Relaxed structures: BiOI on PbI2

In the stack, the two sheets are strained by up to about 3% to share a cell.

The stack (Bi24I46O24Pb11), relaxed in r2SCAN+rVV10:
105
Lattice="12.0172 0 0 0.4335 16.1968 0 0 0 27.6967" pbc="T T F"
I 2.568 0.459 6.97
I 10.256 1.938 6.971
I 5.93 3.41 6.971
I 1.593 4.881 6.969
I 9.279 6.359 6.971
I 4.949 7.829 6.973
I 0.616 9.3 6.973
I 8.302 10.777 6.973
I 3.975 12.242 6.973
I 11.661 13.716 6.973
I 7.335 15.19 6.973
Pb 7.687 1.47 8.886
Pb 3.359 2.943 8.872
Pb 11.039 4.417 8.875
Pb 6.717 5.89 8.884
Pb 2.382 7.364 8.877
Pb 10.066 8.836 8.886
Pb 5.74 10.308 8.891
Pb 1.407 11.779 8.886
Pb 9.093 13.25 8.892
Pb 4.765 14.722 8.887
Pb 12.449 16.192 8.879
I 5.13 0.991 10.795
I 0.8 2.487 10.757
I 8.476 3.958 10.8
I 4.136 5.405 10.772
I 11.817 6.911 10.772
I 7.492 8.365 10.816
I 3.157 9.833 10.795
I 10.853 11.321 10.813
I 6.529 12.779 10.824
I 2.21 14.256 10.794
I 9.894 15.74 10.81
I 8.49 6.243 14.549
I 4.692 14.346 14.547
I 0.351 2.186 14.612
I 4.357 2.213 14.57
I 8.373 2.18 14.559
I 0.488 6.227 14.594
I 4.487 6.264 14.596
I 0.589 10.285 14.552
I 4.604 10.299 14.571
I 8.595 10.297 14.551
I 0.671 14.343 14.568
I 8.693 14.332 14.561
Bi 2.316 0.169 16.415
Bi 6.322 0.168 16.412
Bi 10.325 0.17 16.411
Bi 2.422 4.22 16.416
Bi 6.428 4.219 16.415
Bi 10.431 4.221 16.415
Bi 2.529 8.271 16.414
Bi 6.534 8.27 16.411
Bi 10.537 8.273 16.413
Bi 2.639 12.318 16.413
Bi 6.645 12.317 16.407
Bi 10.648 12.32 16.409
O 0.309 0.167 17.628
O 4.315 0.17 17.626
O 8.317 0.169 17.626
O 2.368 2.194 17.612
O 6.372 2.196 17.608
O 10.375 2.195 17.613
O 0.416 4.219 17.63
O 4.427 4.221 17.629
O 8.429 4.219 17.626
O 2.477 6.246 17.613
O 6.483 6.244 17.61
O 10.486 6.245 17.609
O 0.526 8.27 17.626
O 4.534 8.272 17.629
O 8.542 8.269 17.625
O 2.585 10.296 17.609
O 6.591 10.295 17.61
O 10.596 10.293 17.608
O 0.636 12.317 17.623
O 4.639 12.319 17.625
O 8.647 12.317 17.625
O 2.693 14.342 17.608
O 6.696 14.344 17.608
O 10.702 14.34 17.61
Bi 0.364 2.196 18.824
Bi 4.37 2.196 18.825
Bi 8.376 2.196 18.825
Bi 0.473 6.245 18.824
Bi 4.478 6.246 18.825
Bi 8.483 6.246 18.825
Bi 0.58 10.295 18.824
Bi 4.587 10.294 18.825
Bi 8.591 10.295 18.824
Bi 0.688 14.343 18.824
Bi 4.696 14.343 18.825
Bi 8.701 14.343 18.824
I 2.313 0.168 20.669
I 6.318 0.169 20.668
I 10.324 0.169 20.668
I 2.422 4.218 20.668
I 6.427 4.218 20.668
I 10.432 4.219 20.668
I 2.53 8.268 20.669
I 6.536 8.268 20.668
I 10.541 8.268 20.668
I 2.638 12.317 20.669
I 6.644 12.317 20.668
I 10.65 12.317 20.668
